Relaxed point defects in InLiMgCd3O6 (C2)

Each is one defect in a periodic cell, named by the atoms that it adds and removes. Nearby atoms may have rearranged, and its site needn't be the most stable one. Unless it was free, the lattice is the bulk crystal's, which may come from another functional.

Li in place of one Cd atom (Cd17In6Li7Mg6O36, charge +1), loosely relaxed in r2SCAN:
72
Lattice="0 -9.5945 0 6.4636 -4.7972 5.2934 -3.68 0 10.5647" pbc="T T T"
O 0.974 -8.025 1.211
O 0.877 -1.617 1.165
O 0.18 -4.524 1.353
Cd 1.758 -3.179 2.633
Cd -0.87 -1.643 2.647
Cd 1.859 -9.624 2.659
Cd 1.787 -6.443 2.704
Li -0.954 -4.805 3.076
O 2.81 -11.23 4.04
O 2.729 -4.727 4.042
O 0.024 -9.498 4.074
O 0.071 -6.402 4.098
O -0.062 -3.239 4.12
O 2.816 -8.032 4.174
Li -1.809 -6.391 5.238
Li 3.57 -6.212 5.16
Li 0.901 -1.706 5.217
In 6.461 -14.37 5.293
Li 6.292 -11.241 5.309
In 3.763 -9.683 5.302
In -1.8 -9.568 5.27
Mg 0.978 -8.005 5.305
In 0.895 -4.784 5.289
Mg -1.817 -3.215 5.279
Mg 3.663 -3.227 5.257
O 4.506 -11.363 6.407
O 1.991 -9.441 6.539
O -0.82 -8.051 6.501
O 1.842 -6.419 6.488
O 4.634 -4.845 6.465
O -0.911 -4.732 6.523
O 1.903 -3.253 6.466
O -0.969 -1.606 6.482
O 5.298 -8.542 6.663
Cd 5.538 -12.693 7.918
Cd 2.857 -11.173 7.928
Cd 0.035 -9.637 7.938
Cd -2.753 -7.939 7.915
Cd 0.025 -6.412 7.906
Cd 2.822 -4.813 7.901
Cd 0.049 -3.128 7.899
Cd -2.746 -1.586 7.891
Cd 2.77 -7.94 8.009
O 3.804 -6.427 9.341
O 0.991 -4.723 9.341
O 3.68 -12.832 9.378
O 1.031 -11.216 9.351
O -1.859 -9.507 9.351
O 3.717 -9.513 9.382
O 0.867 -8.006 9.397
O -1.771 -6.379 9.402
O -1.874 -3.285 9.386
Mg -3.62 -3.121 10.397
Mg 1.909 -12.794 10.537
Li 1.988 -6.381 10.526
In -0.793 -4.792 10.47
Li -0.919 -11.163 10.599
In 1.867 -9.58 10.569
Mg -0.934 -8 10.566
O 2.793 -4.729 11.744
O 2.685 -11.238 11.773
O 0.013 -9.506 11.752
O 2.836 -8.012 11.762
O -0.209 -6.357 11.819
O -0.028 -3.277 11.757
Cd 0.903 -11.217 13.182
Cd 3.695 -9.649 13.191
Cd 0.917 -7.941 13.181
Cd 0.94 -4.828 13.184
O 1.796 -12.854 14.632
O 1.842 -9.516 14.594
O 1.927 -6.425 14.629

Li in place of one Cd atom (Cd17In6Li7Mg6O36, charge +3, atomic moments summing to 1.8 μB), loosely relaxed in r2SCAN:
72
Lattice="0 -9.5945 0 6.4636 -4.7972 5.2934 -3.68 0 10.5647" pbc="T T T"
In 0.005 -9.563 0.005
O 0.968 -7.988 1.18
O 0.856 -1.607 1.229
O 0.466 -4.489 2.021
Cd 1.845 -9.583 2.64
Cd 2.128 -2.998 2.59
Cd -0.915 -7.913 2.658
Cd 1.788 -6.388 2.68
O 0.07 -3.757 3.302
O -0.017 -9.603 4.049
O 2.896 -11.15 4.12
O 2.728 -8.037 4.095
O 0.078 -6.539 4.145
O 2.789 -4.691 4.06
Li 6.326 -11.342 5.228
In 0.938 -4.846 5.203
Mg 3.694 -12.779 5.303
Mg 0.937 -8.032 5.304
Mg 6.389 -7.925 5.341
Li -1.825 -6.389 5.266
Li 3.696 -6.435 5.307
In -1.827 -0.019 5.274
Li 1.088 -11.035 5.431
In 3.732 -9.564 5.35
O 1.849 -3.229 6.349
O 4.583 -7.917 6.441
O -0.888 -4.672 6.361
O 1.855 -9.53 6.488
O -0.854 -8.081 6.49
O 1.792 -6.416 6.486
O 4.659 -4.679 6.524
O -0.985 -1.674 6.453
O 4.525 -11.207 6.556
Cd 0.012 -9.631 7.949
Cd -2.744 -7.96 7.91
Cd 2.774 -7.959 7.939
Cd 5.55 -6.468 7.914
Cd 0.011 -6.423 7.884
Cd 2.796 -4.835 7.873
Cd 0.042 -3.159 7.852
Cd 2.769 -11.227 7.953
Li 5.178 -9.808 8.01
Cd -2.75 -4.826 7.968
Cd -2.721 -1.625 7.958
O 0.988 -11.233 9.347
O 0.979 -4.721 9.28
O 3.645 -12.879 9.366
O -1.84 -9.518 9.376
O 3.659 -9.512 9.359
O 0.872 -8.011 9.399
O 3.848 -6.49 9.379
O -1.748 -6.378 9.369
O -1.931 -3.306 9.523
Li -0.901 -11.168 10.532
Li 1.911 -6.418 10.547
In -0.754 -4.792 10.479
Mg 1.908 -12.808 10.552
In 1.832 -9.594 10.57
Mg -0.915 -7.984 10.581
Mg 4.445 -8.045 10.654
O 0.143 -3.274 11.721
O 2.745 -11.21 11.778
O 0.032 -9.519 11.806
O 2.793 -8.052 11.837
O -0.167 -6.351 11.813
O 2.801 -4.764 11.757
Cd 1.017 -11.139 13.235
Cd 0.929 -7.937 13.243
Cd 0.977 -4.848 13.221
O 1.809 -12.81 14.652
O 1.953 -6.4 14.653
O 1.904 -9.525 14.789

Li in place of one Cd atom (Cd17In6Li7Mg6O36, charge +2, atomic moments summing to 0.9 μB), loosely relaxed in r2SCAN:
72
Lattice="0 -9.5945 0 6.4636 -4.7972 5.2934 -3.68 0 10.5647" pbc="T T T"
O 0.969 -8.025 1.217
O 0.876 -1.624 1.173
O 0.161 -4.521 1.36
Cd 1.767 -3.177 2.633
Cd 1.865 -9.62 2.661
Cd 1.793 -6.444 2.707
Cd -0.867 -1.648 2.655
Li -0.966 -4.812 3.092
O 2.72 -4.726 4.048
O 2.815 -11.226 4.053
O 0.017 -9.486 4.069
O 0.068 -6.399 4.099
O -0.063 -3.24 4.119
O 2.812 -8.033 4.179
Li 3.576 -6.221 5.152
Li 0.905 -1.718 5.241
In 6.462 -14.369 5.295
Li 6.301 -11.258 5.308
In 3.77 -9.674 5.304
In -1.802 -9.564 5.278
Mg 0.977 -8.007 5.308
Li -1.811 -6.41 5.252
In 0.896 -4.786 5.289
Mg -1.823 -3.214 5.292
Mg 3.663 -3.23 5.255
O 4.504 -11.363 6.416
O -0.818 -8.05 6.506
O 1.841 -6.421 6.49
O 4.645 -4.84 6.484
O -0.901 -4.728 6.521
O 1.898 -3.255 6.461
O -0.965 -1.603 6.477
O 2.005 -9.43 6.55
O 5.303 -8.553 6.681
Cd 5.54 -12.694 7.919
Cd 2.854 -11.177 7.937
Cd 0.031 -9.636 7.946
Cd -2.755 -7.939 7.921
Cd 0.017 -6.415 7.918
Cd 2.819 -4.807 7.909
Cd 0.04 -3.126 7.91
Cd -2.747 -1.59 7.897
Cd 2.768 -7.932 8.013
O 3.805 -6.43 9.344
O 0.991 -4.721 9.341
O 3.685 -12.831 9.379
O 1.034 -11.214 9.353
O -1.863 -9.506 9.356
O 3.708 -9.499 9.376
O 0.867 -8.008 9.401
O -1.776 -6.381 9.408
O -1.873 -3.283 9.389
Mg -3.62 -3.122 10.399
Mg 1.907 -12.794 10.541
Li 1.986 -6.382 10.535
In -0.796 -4.793 10.472
Li -0.916 -11.172 10.606
In 1.865 -9.578 10.579
Mg -0.935 -7.996 10.57
O 2.797 -4.728 11.748
O 2.691 -11.237 11.774
O 0.015 -9.507 11.76
O 2.836 -8.013 11.769
O -0.205 -6.359 11.821
O -0.027 -3.279 11.762
Cd 0.909 -11.218 13.187
Cd 3.697 -9.648 13.198
Cd 0.92 -7.939 13.187
Cd 0.942 -4.829 13.188
O 1.793 -12.852 14.639
O 1.841 -9.507 14.6
O 1.923 -6.421 14.644

Li in place of one Cd atom (Cd35In12Li13Mg12O72, charge -1), relaxed in r2SCAN:
144
Lattice="-10.1436 4.7972 5.2713 -4.6236 4.7972 -10.5757 -7.3757 -9.5945 5.275" pbc="T T T"
O -6.446 4.879 -9.365
Cd -8.311 1.655 -7.934
Cd -5.543 3.206 -7.935
Cd -8.301 4.773 -7.937
O -10.079 -1.62 -6.508
O -7.408 0.077 -6.491
O -10.217 1.558 -6.499
O -7.323 3.176 -6.492
O -10.168 4.872 -6.506
In -11.998 -4.775 -5.296
In -9.25 0.017 -5.282
Mg -12.008 1.564 -5.263
Mg -6.469 1.59 -5.292
Li -9.235 3.202 -5.294
In -11.999 4.808 -5.304
Mg -9.223 6.39 -5.304
Li -12.046 -1.534 -5.21
O -11.008 -3.242 -4.11
O -13.906 -1.648 -4.135
O -8.388 -1.621 -4.086
O -11.074 0.067 -4.093
O -5.529 0.078 -4.083
O -13.752 1.52 -4.061
O -8.25 1.561 -4.096
O -2.713 1.56 -4.098
O -11.131 3.183 -4.106
O -5.608 3.179 -4.097
O -13.829 4.868 -4.098
O -8.292 4.873 -4.091
O -11.014 6.356 -4.111
O -13.905 7.97 -4.109
Cd -10.157 -4.821 -2.661
Cd -12.918 -3.062 -2.661
Cd -7.396 -3.139 -2.652
Cd -15.616 -1.572 -2.655
Cd -10.219 -1.574 -2.666
Cd -7.397 -0.039 -2.651
Li -12.915 0.166 -2.667
Cd -15.641 1.623 -2.666
Cd -10.197 1.625 -2.655
Cd -12.919 3.155 -2.661
Cd -7.393 3.184 -2.656
Cd -15.685 4.758 -2.661
Cd -10.154 4.755 -2.662
Cd -12.92 6.443 -2.664
Cd -4.616 1.655 -2.648
O -12.084 1.521 -1.258
O -12.014 -4.714 -1.235
O -14.825 -3.24 -1.214
O -9.284 -3.235 -1.22
O -17.447 -1.622 -1.236
O -11.928 -1.649 -1.186
O -6.389 -1.617 -1.206
O -14.764 0.069 -1.227
O -9.235 0.075 -1.214
O -3.706 0.073 -1.212
O -17.589 1.559 -1.222
O -6.519 1.557 -1.209
O -14.708 3.185 -1.216
O -9.171 3.17 -1.219
O -12.01 4.87 -1.225
O -14.826 6.36 -1.219
Li -13.787 -1.534 -0.114
In -11.104 0.007 -0.06
Mg -13.831 1.565 -0.06
Li -11.075 -6.382 -0.019
In -13.835 -4.772 -0.026
In -8.305 -4.775 -0.015
Mg -11.074 -3.198 -0.022
Mg -5.534 -3.205 -0.008
Li -19.367 -1.591 -0.032
Li -8.314 -1.589 -0.017
Li -2.764 -1.59 -0.002
In -16.588 0.019 -0.038
In -5.534 0.021 -0.004
Mg -19.376 1.592 -0.026
Mg -8.311 1.586 -0.016
Li -16.61 3.2 -0.025
Li -11.085 3.183 -0.034
In -13.842 4.812 -0.023
Mg -11.072 6.386 -0.019
O -7.446 -6.416 1.184
O -10.131 -4.722 1.187
O -12.847 -3.253 1.197
O -7.316 -3.238 1.187
O -15.755 -1.619 1.184
O -10.211 -1.613 1.19
O -4.674 -1.617 1.196
O -18.429 0.074 1.17
O -12.905 0.075 1.194
O -7.364 0.077 1.199
O -10.101 1.549 1.167
O -15.624 1.561 1.179
O -4.549 1.564 1.195
O -12.98 3.173 1.173
O -7.449 3.175 1.187
O -10.134 4.875 1.189
Cd -9.22 -6.406 2.633
Cd -11.983 -4.837 2.639
Cd -6.454 -4.835 2.634
Cd -14.755 -3.142 2.616
Cd -9.226 -3.145 2.633
Cd -17.531 -1.607 2.614
Cd -11.986 -1.613 2.626
Cd -6.458 -1.61 2.639
Cd -14.758 -0.037 2.619
Cd -9.226 -0.039 2.619
Cd -11.989 1.647 2.619
Cd -6.437 1.659 2.628
Cd -14.761 3.183 2.616
Cd -9.224 3.184 2.622
Cd -11.995 4.755 2.62
O -8.361 -8.051 4.058
O -11 -6.411 4.065
O -13.852 -4.722 4.058
O -8.309 -4.721 4.059
O -16.666 -3.242 4.061
O -11.113 -3.248 4.09
O -19.308 -1.619 4.054
O -13.764 -1.623 4.068
O -8.238 -1.626 4.082
O -16.613 0.077 4.056
O -11.078 0.076 4.065
O -13.894 1.556 4.07
O -8.359 1.555 4.069
O -10.998 3.173 4.072
Mg -10.137 -7.994 5.277
Li -12.9 -6.388 5.271
In -15.681 -4.786 5.259
In -10.109 -4.789 5.316
Mg -12.901 -3.214 5.27
Li -15.676 -1.596 5.263
Li -10.129 -1.615 5.284
In -12.906 0.012 5.268
Mg -10.141 1.585 5.271
O -11.98 -4.724 6.469
O -14.696 -3.243 6.46
O -12.043 -1.626 6.473
O -14.739 0.077 6.469
O -11.925 1.559 6.469
Cd -13.818 -4.836 7.906
Cd -16.597 -3.143 7.909
Cd -13.818 -1.615 7.911
O -15.685 -4.729 9.338
